Relaxed structures from a DFT study of interstitial F in amorphous In-Ga-Zn oxide (In:Ga:Zn = 1:1:4)

They can include metastable forms and reference structures, such as a clean host or a free molecule. Learned potentials proposed many of the starting structures, and made any amorphous part.

A periodic cell (FGa12In12O84Zn48, charge -1), relaxed in r2SCAN:
157
Lattice="12.551 0 0 0 12.551 0 0 0 12.551" pbc="T T T"
O 0.588 8.744 0.136
O 6.963 9.246 0.071
O 0.73 4.529 0.298
O 10.525 6.148 0.459
O 8.673 11.945 0.543
In 0.166 6.651 0.584
O 10.354 2.869 0.724
In 7.003 5.934 0.65
Zn 1.829 10.122 0.707
O 5.603 11.928 0.69
Zn 3.766 0.012 0.801
Zn 2.16 3.303 0.804
Zn 3.955 5.74 0.827
O 0.106 11.397 0.822
O 5.577 2.305 0.917
Zn 9.294 1.268 1.061
O 2.733 1.568 1.466
O 7.994 4.336 1.523
O 9.988 9.721 1.459
Zn 1.103 0.41 1.56
Zn 9.953 4.576 1.607
Zn 9.924 7.763 1.628
Zn 11.963 9.767 1.747
O 3.297 4.33 1.949
O 5.377 6.508 1.863
F 1.91 6.692 1.859
O 8.1 7.268 1.937
O 2.701 11.295 1.931
Ga 6.951 2.93 2.041
Zn 6.902 8.864 2.084
O 11.819 7.751 2.244
Ga 9.119 11.15 2.187
O 7.808 1.33 2.411
Zn 6.45 12.386 2.415
In 4.178 2.493 2.724
O 10.048 0.009 2.892
O 7.481 10.701 2.965
O 4.898 0.525 3.304
Zn 2.401 5.305 3.31
O 0.858 0.579 3.52
O 5.905 3.407 3.487
O 10.209 5.117 3.498
Zn 8.479 6.235 3.62
O 5.776 8.486 3.641
Ga 5.418 6.642 3.708
O 0.001 10.514 3.708
In 2.027 11.176 3.852
Zn 11.681 12.369 3.863
In 11.617 6.815 4.058
Zn 8.888 0.885 4.271
O 2.97 3.091 4.359
O 9.698 7.576 4.35
O 0.91 5.835 4.453
O 3.78 6.179 4.54
O 6.888 5.965 4.602
Zn 4.463 9.352 4.595
O 2.622 9.313 4.686
Zn 1.862 1.642 4.813
Zn 9.786 3.859 4.971
Zn 7.158 10.56 4.955
Ga 4.738 0.161 5.074
O 8.444 2.513 5.137
Zn 6.521 2.818 5.206
Zn 2.12 7.538 5.324
O 2.906 12.455 5.314
O 11.652 3.238 5.352
Ga 12.199 9.911 5.438
O 10.372 10.136 5.448
O 5.265 10.95 5.395
Zn 3.843 4.386 5.53
O 12.545 8.111 5.544
O 10.899 0.428 5.573
O 8.185 12.096 5.594
Ga 9.336 8.656 5.738
O 5.686 1.298 6.114
In 0.423 4.605 6.062
O 7.586 9.054 6.119
Ga 11.816 1.723 6.412
Zn 7.134 5.362 6.406
O 5.549 4.142 6.519
Zn 9.846 11.649 6.55
O 1.091 1.486 6.664
O 9.017 4.608 6.716
O 2.283 4.178 6.796
O 0.443 10.93 6.778
Zn 7.248 0.522 6.989
Zn 1.899 12.209 7.039
O 2.094 7.278 7.291
O 9.851 7.928 7.308
Zn 4.716 10.677 7.304
O 5.019 8.763 7.372
O 11.92 5.754 7.472
Zn 0.111 7.637 7.464
Zn 9.828 6.061 7.625
Ga 6.78 8.238 7.605
Zn 9.285 3.026 7.88
O 11.141 2.303 8.027
O 7.211 6.492 7.986
Zn 2.016 2.668 8.141
O 6.129 11.855 8.096
Zn 2.25 5.587 8.19
Ga 4.899 3.915 8.251
O 3.343 11.755 8.28
O 8.364 1.305 8.389
O 10.206 11.044 8.386
O 3.909 2.381 8.491
Zn 3.735 7.845 8.485
Zn 12.235 10.801 8.566
O 4.095 5.546 8.73
Zn 4.731 0.661 8.848
O 11.993 8.801 8.842
In 9.823 8.983 9.067
O 7.519 9.139 9.125
O 1.227 4.444 9.352
O 1.125 1.531 9.508
Ga 6.709 10.81 9.479
Zn 9.407 12.516 9.489
In 11.844 5.255 9.634
Zn 7.697 5.404 9.619
O 10.069 6.346 9.577
Ga 11.872 1.879 9.666
O 8.799 3.8 9.666
O 6.103 3.944 9.663
O 2.513 8.812 9.742
Zn 7.392 2.34 9.812
In 3.001 10.867 10.238
O 5.104 7.702 10.262
O 0.683 10.92 10.28
O 5.187 10.71 10.446
O 10.985 0.494 10.482
O 5.774 1.266 10.468
Zn 4.833 5.81 10.513
O 8.025 11.536 10.539
In 0.551 8.699 10.595
O 11.436 3.41 10.655
Zn 6.837 8.193 10.898
O 0.236 6.613 10.965
Ga 2.035 1.506 11.119
Zn 1.834 4.947 11.117
O 9.806 8.888 11.123
Zn 9.573 3.139 11.344
O 7.766 6.499 11.303
Zn 3.488 8.061 11.349
O 3.069 0.053 11.439
Zn 9.723 6.915 11.407
In 5.093 2.974 11.542
O 2.96 3.099 11.468
Zn 12.265 12.081 11.612
O 3.088 6.246 11.737
O 8.15 1.935 11.776
In 6.974 0.248 11.939
O 5.443 4.942 12.138
Zn 8.8 10.19 12.109
O 3.403 9.757 12.205
O 0.572 1.384 12.306
Zn 5.282 10.198 12.348
Zn 12.105 3.032 12.528

A periodic cell (FGa12In12O84Zn48, charge -1), relaxed in HSE06:
157
Lattice="12.551 0 0 0 12.551 0 0 0 12.551" pbc="T T T"
O 0.571 8.745 0.129
O 6.949 9.243 0.067
O 0.725 4.535 0.3
O 10.524 6.16 0.452
O 8.665 11.944 0.539
In 0.149 6.658 0.575
O 10.354 2.88 0.72
In 7.01 5.925 0.653
Zn 1.828 10.128 0.691
O 5.608 11.94 0.67
Zn 3.765 0.014 0.8
Zn 2.158 3.304 0.806
Zn 3.98 5.704 0.824
O 0.114 11.394 0.819
O 5.57 2.318 0.916
Zn 9.279 1.278 1.043
O 2.74 1.572 1.467
O 7.991 4.325 1.499
O 9.973 9.726 1.456
Zn 1.111 0.41 1.56
Zn 9.948 4.582 1.614
Zn 9.921 7.765 1.615
Zn 11.946 9.768 1.727
O 5.393 6.481 1.863
F 1.879 6.71 1.854
O 8.103 7.262 1.939
O 2.697 11.294 1.932
Ga 6.945 2.931 2.035
O 3.277 4.332 1.963
Zn 6.906 8.859 2.084
O 11.809 7.751 2.241
Ga 9.111 11.159 2.18
O 7.804 1.333 2.397
Zn 6.447 12.391 2.398
In 4.177 2.498 2.722
O 10.041 0.004 2.897
O 7.482 10.705 2.963
O 4.9 0.529 3.294
Zn 2.398 5.356 3.3
O 0.856 0.576 3.514
O 5.903 3.405 3.474
O 10.21 5.127 3.501
Zn 8.482 6.255 3.635
O 5.753 8.476 3.615
Ga 5.42 6.634 3.704
O 12.549 10.517 3.721
In 2.013 11.175 3.837
Zn 11.678 12.373 3.864
In 11.617 6.826 4.049
Zn 8.878 0.889 4.264
O 3.004 3.051 4.374
O 9.714 7.565 4.391
O 0.887 5.837 4.451
O 3.783 6.175 4.534
O 6.887 5.974 4.608
Zn 4.465 9.372 4.57
O 2.623 9.321 4.66
Zn 1.867 1.627 4.812
Zn 9.795 3.865 4.981
Zn 7.168 10.569 4.962
Ga 4.734 0.16 5.056
O 8.445 2.524 5.111
Zn 6.518 2.815 5.192
Zn 2.11 7.568 5.341
O 2.907 12.43 5.298
O 11.665 3.246 5.372
Ga 12.204 9.91 5.443
O 5.269 10.954 5.388
Zn 3.841 4.378 5.524
O 12.544 8.111 5.548
O 10.381 10.121 5.479
O 10.925 0.429 5.583
O 8.195 12.1 5.601
Ga 9.343 8.65 5.765
O 5.691 1.288 6.089
In 0.417 4.624 6.06
O 7.59 9.049 6.114
Ga 11.83 1.728 6.419
Zn 7.133 5.364 6.414
O 5.551 4.137 6.523
Zn 9.861 11.657 6.543
O 1.099 1.475 6.665
O 9.023 4.61 6.726
O 2.263 4.178 6.785
O 0.452 10.912 6.788
Zn 7.24 0.521 6.987
Zn 1.907 12.193 7.025
O 2.097 7.283 7.3
O 9.821 7.931 7.347
Zn 4.724 10.683 7.301
O 5.03 8.773 7.39
O 11.936 5.756 7.482
Zn 0.115 7.641 7.472
Zn 9.846 6.059 7.642
Ga 6.787 8.242 7.606
Zn 9.295 3.028 7.899
O 11.146 2.289 8.03
O 7.204 6.497 7.992
Zn 2.025 2.661 8.133
O 6.125 11.861 8.102
Zn 2.26 5.579 8.18
Ga 4.901 3.912 8.252
O 3.339 11.745 8.286
O 8.359 1.305 8.389
O 10.208 11.053 8.392
O 3.915 2.379 8.48
Zn 3.747 7.848 8.494
Zn 12.237 10.787 8.571
O 4.097 5.538 8.728
Zn 4.718 0.654 8.867
O 11.983 8.795 8.861
In 9.817 9.022 9.069
O 7.514 9.152 9.121
O 1.236 4.459 9.363
O 1.128 1.546 9.518
Ga 6.701 10.813 9.478
Zn 9.408 12.524 9.498
In 11.868 5.253 9.645
Zn 7.691 5.395 9.623
O 10.085 6.285 9.591
Ga 11.878 1.881 9.669
O 8.783 3.787 9.675
O 6.092 3.937 9.667
Zn 7.386 2.335 9.813
O 2.509 8.812 9.752
In 2.998 10.861 10.239
O 5.101 7.698 10.266
O 0.69 10.908 10.282
O 5.178 10.71 10.434
O 10.997 0.495 10.479
O 5.769 1.272 10.484
Zn 4.824 5.807 10.516
O 8.012 11.539 10.536
O 11.437 3.41 10.648
In 0.558 8.697 10.596
Zn 6.839 8.186 10.89
O 0.241 6.62 10.97
Ga 2.038 1.509 11.124
Zn 1.836 4.953 11.133
O 9.775 8.883 11.105
Zn 9.572 3.146 11.345
O 7.758 6.493 11.31
O 3.054 0.044 11.433
Zn 9.717 6.91 11.387
Zn 3.49 8.058 11.351
In 5.093 2.974 11.549
O 2.97 3.091 11.476
Zn 12.284 12.084 11.606
O 3.105 6.24 11.745
O 8.164 1.912 11.773
In 6.977 0.247 11.929
O 5.458 4.932 12.132
Zn 8.778 10.181 12.114
O 3.401 9.757 12.201
O 0.581 1.394 12.312
Zn 5.279 10.212 12.335
Zn 12.1 3.038 12.518
